Relaxed crystal structures

NiAu4S3 (P63/mmc), relaxed in r2SCAN+rVV10:
{"group": "P6_3/mmc", "cell": {"a": 3.823, "c": 22.606}, "sites": [["Ni", "2c", "1/3", "2/3", 0.25], ["Au", "4e", 0, 0, 0.1049], ["Au", "4f", "1/3", "2/3", 0.5337], ["S", "2d", "1/3", "2/3", 0.75], ["S", "4f", "1/3", "2/3", 0.1534]]}

NiAu4S3 (C2), relaxed in r2SCAN+rVV10:
{"group": "C2", "cell": {"a": 6.113, "b": 17.134, "c": 4.169, "beta": 132.65}, "sites": [["Ni", "2a", 0, 0, 0], ["Au", "4c", 0.2272, 0.6358, 0.982], ["Au", "4c", 0.2462, 0.3302, 0.4655], ["S", "2b", 0, 0.2333, 0.5], ["S", "2b", 0, 0.5309, 0.5], ["S", "2b", 0, 0.9358, 0.5]]}

NiAu4S3 (P1), relaxed in r2SCAN+rVV10:
{"group": "P1", "cell": {"a": 5.707, "b": 5.719, "c": 16.983, "alpha": 85.18, "beta": 85.17, "gamma": 89.72}, "sites": [["Ni", "1a", 0, 0, 0], ["Ni", "1a", 0.4713, 0.4989, 0], ["Ni", "1a", 0.4588, 0.9588, 0.165], ["Ni", "1a", 0.9301, 0.4581, 0.1649], ["S", "1a", 0.5879, 0.8942, 0.0332], ["S", "1a", 0.8671, 0.3942, 0.0332], ["S", "1a", 0.3948, 0.1223, 0.9651], ["S", "1a", 0.0935, 0.6225, 0.9652], ["S", "1a", 0.3424, 0.3698, 0.1318], ["S", "1a", 0.0633, 0.8697, 0.1318], ["S", "1a", 0.5349, 0.5642, 0.1998], ["S", "1a", 0.8362, 0.064, 0.1999], ["S", "1a", 0.3835, 1.0075, 0.3025], ["S", "1a", 0.9352, 0.5086, 0.302], ["S", "1a", 0.9936, 0.1173, 0.8625], ["S", "1a", 0.5447, 0.6172, 0.8629], ["Au", "1a", 0.1409, 0.252, 0.3997], ["Au", "1a", 0.6402, 0.2512, 0.3858], ["Au", "1a", 0.127, 0.752, 0.3972], ["Au", "1a", 0.632, 0.7503, 0.3931], ["Au", "1a", 0.3571, 0.4739, 0.5216], ["Au", "1a", 0.8517, 0.476, 0.5186], ["Au", "1a", 0.3553, 0.9759, 0.519], ["Au", "1a", 0.8494, 0.9757, 0.5212], ["Au", "1a", 0.0747, 0.1943, 0.6461], ["Au", "1a", 0.5708, 0.1945, 0.6437], ["Au", "1a", 0.0756, 0.694, 0.6432], ["Au", "1a", 0.5696, 0.6938, 0.6464], ["Au", "1a", 0.2935, 0.4022, 0.7784], ["Au", "1a", 0.8013, 0.4107, 0.7653], ["Au", "1a", 0.2865, 0.9047, 0.772], ["Au", "1a", 0.7836, 0.909, 0.768]]}

Au2S (P4/nmm), no spin, relaxed in r2SCAN+rVV10:
{"group": "P4/nmm", "origin": 2, "cell": {"a": 5.739, "c": 4.095}, "sites": [["Au", "4d", 0, 0, 0], ["S", "2c", 0.25, 0.25, 0.3104]]}

Au2S (Pn-3m), no spin, relaxed in r2SCAN+rVV10:
{"group": "Pn-3m", "origin": 1, "cell": {"a": 5.251}, "sites": [["S", "2a", 0, 0, 0], ["Au", "4b", 0.25, 0.25, 0.25]]}

NiAu4S3 (C2/m), relaxed in r2SCAN+rVV10:
{"group": "C2/m", "cell": {"a": 11.764, "b": 7.978, "c": 9.507, "beta": 116.97}, "sites": [["Ni", "4i", 0.1264, 0, 0.6742], ["Au", "2a", 0, 0, 0], ["Au", "2b", 0, 0.5, 0], ["Au", "4e", 0.25, 0.25, 0], ["Au", "8j", 0.1288, 0.2503, 0.3471], ["S", "4i", 0.0786, 0, 0.4245], ["S", "4i", 0.1527, 0, 0.9148], ["S", "4i", 0.3348, 0, 0.7466]]}

NiAu4S3 (Pm), relaxed in r2SCAN+rVV10:
{"group": "Pm", "cell": {"a": 4.535, "b": 3.49, "c": 92.041, "beta": 91.48}, "sites": [["Ni", "1a", 0, 0, 0], ["Ni", "1b", 0.5183, 0.5, 0.03], ["Ni", "1a", 0.0333, 0, 0.0611], ["Ni", "1b", 0.5499, 0.5, 0.0922], ["Ni", "1a", 0.0666, 0, 0.1232], ["Ni", "1b", 0.583, 0.5, 0.1542], ["Ni", "1a", 0.0996, 0, 0.1852], ["Ni", "1b", 0.6153, 0.5, 0.2162], ["Ni", "1a", 0.1327, 0, 0.2473], ["Ni", "1b", 0.6508, 0.5, 0.2786], ["S", "1b", 0.2928, 0.5, 0.9928], ["S", "1b", 0.6844, 0.5, 0.0054], ["S", "1a", 0.1945, 0, 0.0234], ["S", "1a", 0.8402, 0, 0.037], ["S", "1b", 0.3499, 0.5, 0.0544], ["S", "1b", 0.7167, 0.5, 0.0679], ["S", "1a", 0.2264, 0, 0.0853], ["S", "1a", 0.8734, 0, 0.099], ["S", "1b", 0.3829, 0.5, 0.1164], ["S", "1b", 0.7503, 0.5, 0.1299], ["S", "1a", 0.2594, 0, 0.1473], ["S", "1a", 0.9064, 0, 0.1611], ["S", "1b", 0.4162, 0.5, 0.1784], ["S", "1b", 0.7836, 0.5, 0.192], ["S", "1a", 0.2919, 0, 0.2094], ["S", "1a", 0.9386, 0, 0.2231], ["S", "1b", 0.4497, 0.5, 0.2405], ["S", "1b", 0.8163, 0.5, 0.254], ["S", "1a", 0.3207, 0, 0.2715], ["S", "1a", 0.9678, 0, 0.2851], ["S", "1b", 0.4622, 0.5, 0.3024], ["S", "1b", 0.9079, 0.5, 0.3299], ["S", "1b", 0.2576, 0.5, 0.3674], ["S", "1b", 0.704, 0.5, 0.395], ["S", "1b", 0.0582, 0.5, 0.4326], ["S", "1b", 0.5044, 0.5, 0.4603], ["S", "1b", 0.8587, 0.5, 0.4979], ["S", "1b", 0.305, 0.5, 0.5255], ["S", "1b", 0.6581, 0.5, 0.5632], ["S", "1b", 0.1035, 0.5, 0.5907], ["Au", "1a", 0.6883, 0, 0.3159], ["Au", "1a", 0.4807, 0, 0.3812], ["Au", "1a", 0.2811, 0, 0.4465], ["Au", "1a", 0.0817, 0, 0.5117], ["Au", "1a", 0.8814, 0, 0.577], ["Au", "1b", 0.5808, 0.5, 0.3486], ["Au", "1b", 0.381, 0.5, 0.4138], ["Au", "1b", 0.1814, 0.5, 0.4791], ["Au", "1b", -0.0185, 0.5, 0.5443], ["Au", "1b", -0.1975, 0.5, 0.611], ["Au", "1a", -0.1106, 0, 0.6337], ["Au", "1b", 0.3848, 0.5, 0.6318], ["Au", "1a", 0.4783, 0, 0.6568], ["Au", "1b", -0.0134, 0.5, 0.657], ["Au", "1a", 0.0824, 0, 0.6809], ["Au", "1b", 0.5838, 0.5, 0.6808], ["Au", "1a", 0.6811, 0, 0.7048], ["Au", "1b", 0.1816, 0.5, 0.7047], ["Au", "1a", 0.2614, 0, 0.7288], ["Au", "1b", 0.7621, 0.5, 0.7288], ["Au", "1a", 0.7152, 0, 0.7528], ["Au", "1b", 0.2157, 0.5, 0.7528], ["Au", "1a", 0.1456, 0, 0.7767], ["Au", "1b", 0.6456, 0.5, 0.7767], ["Au", "1a", 0.5727, 0, 0.8007], ["Au", "1b", 0.0728, 0.5, 0.8007], ["Au", "1a", -0.0002, 0, 0.8246], ["Au", "1b", 0.4994, 0.5, 0.8246], ["Au", "1a", 0.4259, 0, 0.8486], ["Au", "1b", -0.0741, 0.5, 0.8486], ["Au", "1a", -0.1474, 0, 0.8726], ["Au", "1b", 0.3519, 0.5, 0.8726], ["Au", "1a", 0.2831, 0, 0.8966], ["Au", "1b", -0.2176, 0.5, 0.8965], ["Au", "1a", -0.262, 0, 0.9205], ["Au", "1b", 0.2363, 0.5, 0.9205], ["Au", "1a", 0.3168, 0, 0.9443], ["Au", "1b", -0.1782, 0.5, 0.9448], ["Au", "1a", -0.0802, 0, 0.9695], ["Au", "1b", 0.433, 0.5, 0.9678]]}

NiAu4S3 (Pm), relaxed in r2SCAN+rVV10:
{"group": "Pm", "cell": {"a": 5.826, "b": 3.399, "c": 72.983, "beta": 89.01}, "sites": [["Ni", "1a", 0, 0, 0], ["Ni", "1b", 0.4999, 0.5, -0.0001], ["Ni", "1a", -0.0072, 0, 0.0647], ["Ni", "1b", 0.4927, 0.5, 0.0646], ["Ni", "1a", -0.0166, 0, 0.1296], ["Ni", "1b", 0.4823, 0.5, 0.1301], ["Ni", "1a", -0.0318, 0, 0.5067], ["Ni", "1b", 0.4694, 0.5, 0.5063], ["Ni", "1a", -0.0402, 0, 0.5702], ["Ni", "1b", 0.4601, 0.5, 0.5704], ["S", "1a", 0.6721, 0, 0.9845], ["S", "1b", 0.1763, 0.5, 0.9827], ["S", "1a", 0.3278, 0, 0.0154], ["S", "1b", 0.8304, 0.5, 0.0159], ["S", "1a", 0.663, 0, 0.0489], ["S", "1b", 0.1618, 0.5, 0.049], ["S", "1a", 0.3238, 0, 0.0803], ["S", "1b", 0.8229, 0.5, 0.0803], ["S", "1a", 0.6509, 0, 0.1144], ["S", "1b", 0.1539, 0.5, 0.1141], ["S", "1a", 0.3099, 0, 0.1459], ["S", "1b", 0.8177, 0.5, 0.1455], ["S", "1a", 0.6413, 0, 0.4904], ["S", "1b", 0.1348, 0.5, 0.4909], ["S", "1a", 0.2997, 0, 0.5219], ["S", "1b", 0.7983, 0.5, 0.5221], ["S", "1a", 0.6318, 0, 0.5549], ["S", "1b", 0.1302, 0.5, 0.5543], ["S", "1a", 0.2871, 0, 0.5857], ["S", "1b", 0.783, 0.5, 0.5877], ["S", "1a", 0.6625, 0, 0.1832], ["S", "1a", 0.0017, 0, 0.2185], ["S", "1b", 0.4832, 0.5, 0.2418], ["S", "1b", 0.8217, 0.5, 0.2772], ["S", "1a", 0.3032, 0, 0.3005], ["S", "1a", 0.6417, 0, 0.3358], ["S", "1b", 0.1233, 0.5, 0.3591], ["S", "1b", 0.4617, 0.5, 0.3945], ["S", "1a", -0.0568, 0, 0.4178], ["S", "1a", 0.2824, 0, 0.4531], ["Au", "1b", 0.8327, 0.5, 0.2008], ["Au", "1a", 0.3318, 0, 0.2008], ["Au", "1a", 0.6525, 0, 0.2595], ["Au", "1b", 0.1525, 0.5, 0.2595], ["Au", "1b", 0.4725, 0.5, 0.3182], ["Au", "1a", -0.0276, 0, 0.3182], ["Au", "1a", 0.2924, 0, 0.3768], ["Au", "1b", 0.7925, 0.5, 0.3768], ["Au", "1b", 0.1123, 0.5, 0.4355], ["Au", "1a", 0.6132, 0, 0.4355], ["Au", "1a", 0.2642, 0, 0.618], ["Au", "1a", 0.7613, 0, 0.6161], ["Au", "1b", 0.0038, 0.5, 0.6408], ["Au", "1b", 0.5163, 0.5, 0.6411], ["Au", "1a", 0.2542, 0, 0.6644], ["Au", "1a", 0.7558, 0, 0.6654], ["Au", "1b", 0.002, 0.5, 0.689], ["Au", "1b", 0.4976, 0.5, 0.6889], ["Au", "1a", 0.2449, 0, 0.7131], ["Au", "1a", 0.7441, 0, 0.7129], ["Au", "1b", -0.0111, 0.5, 0.737], ["Au", "1b", 0.4896, 0.5, 0.737], ["Au", "1a", 0.2339, 0, 0.7611], ["Au", "1a", 0.7341, 0, 0.7611], ["Au", "1b", -0.0213, 0.5, 0.7851], ["Au", "1b", 0.4787, 0.5, 0.7851], ["Au", "1a", 0.2233, 0, 0.8092], ["Au", "1a", 0.7235, 0, 0.8092], ["Au", "1b", -0.0315, 0.5, 0.8332], ["Au", "1b", 0.4677, 0.5, 0.8332], ["Au", "1a", 0.2132, 0, 0.8573], ["Au", "1a", 0.7125, 0, 0.8571], ["Au", "1b", -0.0446, 0.5, 0.8812], ["Au", "1b", 0.4597, 0.5, 0.8814], ["Au", "1a", 0.2015, 0, 0.9049], ["Au", "1a", 0.7034, 0, 0.9058], ["Au", "1b", -0.0465, 0.5, 0.9295], ["Au", "1b", 0.4413, 0.5, 0.9291], ["Au", "1a", 0.196, 0, 0.9541], ["Au", "1a", 0.6928, 0, 0.9522]]}

NiAu4S3 (Pm), relaxed in r2SCAN+rVV10:
{"group": "Pm", "cell": {"a": 5.728, "b": 3.53, "c": 70.157, "beta": 89.65}, "sites": [["Ni", "1a", 0, 0, 0], ["Ni", "1b", 0.4942, 0.5, 0.0308], ["Ni", "1a", -0.0008, 0, 0.0638], ["Ni", "1b", 0.5003, 0.5, 0.0966], ["Ni", "1a", -0.004, 0, 0.1292], ["Ni", "1b", 0.4936, 0.5, 0.1624], ["Ni", "1a", -0.0086, 0, 0.1949], ["Ni", "1b", 0.4888, 0.5, 0.2281], ["Ni", "1a", -0.0196, 0, 0.2607], ["Ni", "1b", 0.4756, 0.5, 0.292], ["S", "1a", 0.6387, 0, 0.9882], ["S", "1a", 0.3861, 0, 0.0099], ["S", "1b", 0.9009, 0.5, 0.019], ["S", "1b", 0.111, 0.5, 0.0431], ["S", "1a", 0.611, 0, 0.0517], ["S", "1a", 0.3886, 0, 0.0754], ["S", "1b", 0.8872, 0.5, 0.0847], ["S", "1b", 0.1033, 0.5, 0.1083], ["S", "1a", 0.6024, 0, 0.1175], ["S", "1a", 0.3827, 0, 0.1411], ["S", "1b", 0.882, 0.5, 0.1504], ["S", "1b", 0.0981, 0.5, 0.174], ["S", "1a", 0.5974, 0, 0.1833], ["S", "1a", 0.3776, 0, 0.2069], ["S", "1b", 0.8774, 0.5, 0.2162], ["S", "1b", 0.0923, 0.5, 0.2399], ["S", "1a", 0.5927, 0, 0.2489], ["S", "1a", 0.3755, 0, 0.2726], ["S", "1b", 0.8763, 0.5, 0.2822], ["S", "1b", 0.1046, 0.5, 0.3044], ["S", "1a", 0.5689, 0, 0.3208], ["S", "1a", 0.9054, 0, 0.3584], ["S", "1b", 0.3827, 0.5, 0.3816], ["S", "1b", 0.7121, 0.5, 0.4179], ["S", "1a", 0.1905, 0, 0.4417], ["S", "1a", 0.52, 0, 0.478], ["S", "1b", -0.0009, 0.5, 0.5017], ["S", "1b", 0.3285, 0.5, 0.5381], ["S", "1a", 0.7973, 0, 0.5608], ["S", "1a", 0.1381, 0, 0.5973], ["Au", "1b", 0.7444, 0.5, 0.3398], ["Au", "1a", 0.2438, 0, 0.3407], ["Au", "1a", 0.547, 0, 0.3998], ["Au", "1b", 0.0463, 0.5, 0.3996], ["Au", "1b", 0.3554, 0.5, 0.4598], ["Au", "1a", 0.8554, 0, 0.4599], ["Au", "1a", 0.163, 0, 0.52], ["Au", "1b", 0.6637, 0.5, 0.5198], ["Au", "1b", -0.0285, 0.5, 0.5783], ["Au", "1a", 0.4967, 0, 0.5828], ["Au", "1b", 0.0686, 0.5, 0.6255], ["Au", "1b", 0.5717, 0.5, 0.6222], ["Au", "1a", 0.3247, 0, 0.6483], ["Au", "1a", 0.8114, 0, 0.6478], ["Au", "1b", 0.0659, 0.5, 0.6723], ["Au", "1b", 0.5672, 0.5, 0.6729], ["Au", "1a", 0.3142, 0, 0.697], ["Au", "1a", 0.8156, 0, 0.697], ["Au", "1b", 0.0633, 0.5, 0.7215], ["Au", "1b", 0.5633, 0.5, 0.7216], ["Au", "1a", 0.3114, 0, 0.7461], ["Au", "1a", 0.812, 0, 0.7461], ["Au", "1b", 0.0601, 0.5, 0.7707], ["Au", "1b", 0.56, 0.5, 0.7706], ["Au", "1a", 0.3084, 0, 0.7951], ["Au", "1a", 0.8086, 0, 0.7952], ["Au", "1b", 0.0568, 0.5, 0.8197], ["Au", "1b", 0.5569, 0.5, 0.8196], ["Au", "1a", 0.3056, 0, 0.8442], ["Au", "1a", 0.8051, 0, 0.8442], ["Au", "1b", 0.0537, 0.5, 0.8687], ["Au", "1b", 0.5538, 0.5, 0.8687], ["Au", "1a", 0.3028, 0, 0.8932], ["Au", "1a", 0.8016, 0, 0.8933], ["Au", "1b", 0.0515, 0.5, 0.9175], ["Au", "1b", 0.5494, 0.5, 0.918], ["Au", "1a", 0.2879, 0, 0.9425], ["Au", "1a", 0.8072, 0, 0.9418], ["Au", "1b", 0.0539, 0.5, 0.9703], ["Au", "1b", 0.5378, 0.5, 0.9644]]}

NiAu4S3 (P2), relaxed in r2SCAN+rVV10:
{"group": "P2", "cell": {"a": 8.884, "b": 3.476, "c": 5.232, "beta": 104.54}, "sites": [["Ni", "1a", 0, 0.5, 0], ["S", "2e", 0.0953, -0.0181, 0.8239], ["S", "1d", 0.5, 0.4945, 0.5], ["Au", "2e", 0.3061, 0.2, 0.1665], ["Au", "2e", 0.3151, 0.7975, 0.6807]]}

NiAu4S3 (C2/m), relaxed in r2SCAN:
{"group": "C2/m", "cell": {"a": 11.861, "b": 7.964, "c": 9.597, "beta": 117.03}, "sites": [["Ni", "4i", 0.1258, 0, 0.6741], ["Au", "2a", 0, 0, 0], ["Au", "2b", 0, 0.5, 0], ["Au", "4e", 0.25, 0.25, 0], ["Au", "8j", 0.1292, 0.2506, 0.3478], ["S", "4i", 0.0784, 0, 0.4256], ["S", "4i", 0.1512, 0, 0.9136], ["S", "4i", 0.3345, 0, 0.7476]]}

NiAu4S3 (P-1), relaxed in r2SCAN+rVV10:
{"group": "P-1", "cell": {"a": 7.666, "b": 8.771, "c": 9.818, "alpha": 82.17, "beta": 75.79, "gamma": 67.74}, "sites": [["Ni", "2i", 0.1227, 0.1392, 0.1178], ["Ni", "2i", 0.1735, 0.2585, 0.7758], ["Au", "2i", 0.1472, 0.3934, 0.3202], ["Au", "2i", 0.1869, 0.4973, 0.9995], ["Au", "2i", 0.1875, 0.9926, 0.5007], ["Au", "2i", 0.2551, 0.5917, 0.6678], ["Au", "2i", 0.3165, 0.6932, 0.3533], ["Au", "2i", 0.3476, 0.8004, 0.0581], ["Au", "2i", 0.4051, 0.897, 0.7557], ["Au", "2i", 0.4756, 0.4494, 0.1547], ["S", "2i", 0.0159, 0.6702, 0.3755], ["S", "2i", 0.0452, 0.7817, 0.0492], ["S", "2i", 0.1319, 0.8681, 0.7236], ["S", "2i", 0.2823, 0.11, 0.2813], ["S", "2i", 0.3288, 0.2139, 0.9478], ["S", "2i", 0.3885, 0.3185, 0.6066]]}

NiAu4S3 (C2/c), relaxed in r2SCAN:
{"group": "C2/c", "cell": {"a": 26.02, "b": 6.711, "c": 7.655, "beta": 92.73}, "sites": [["Ni", "8f", 0.0428, 0.0056, 0.1743], ["Au", "8f", 0.0558, 0.4633, 0.8399], ["Au", "8f", 0.1376, 0.2153, 0.5515], ["Au", "8f", 0.1521, 0.2635, 0.0591], ["Au", "8f", 0.2475, 0.4962, 0.2393], ["S", "8f", 0.0288, 0.148, 0.9172], ["S", "8f", 0.0952, 0.2351, 0.2812], ["S", "8f", 0.1924, 0.2485, 0.7965]]}
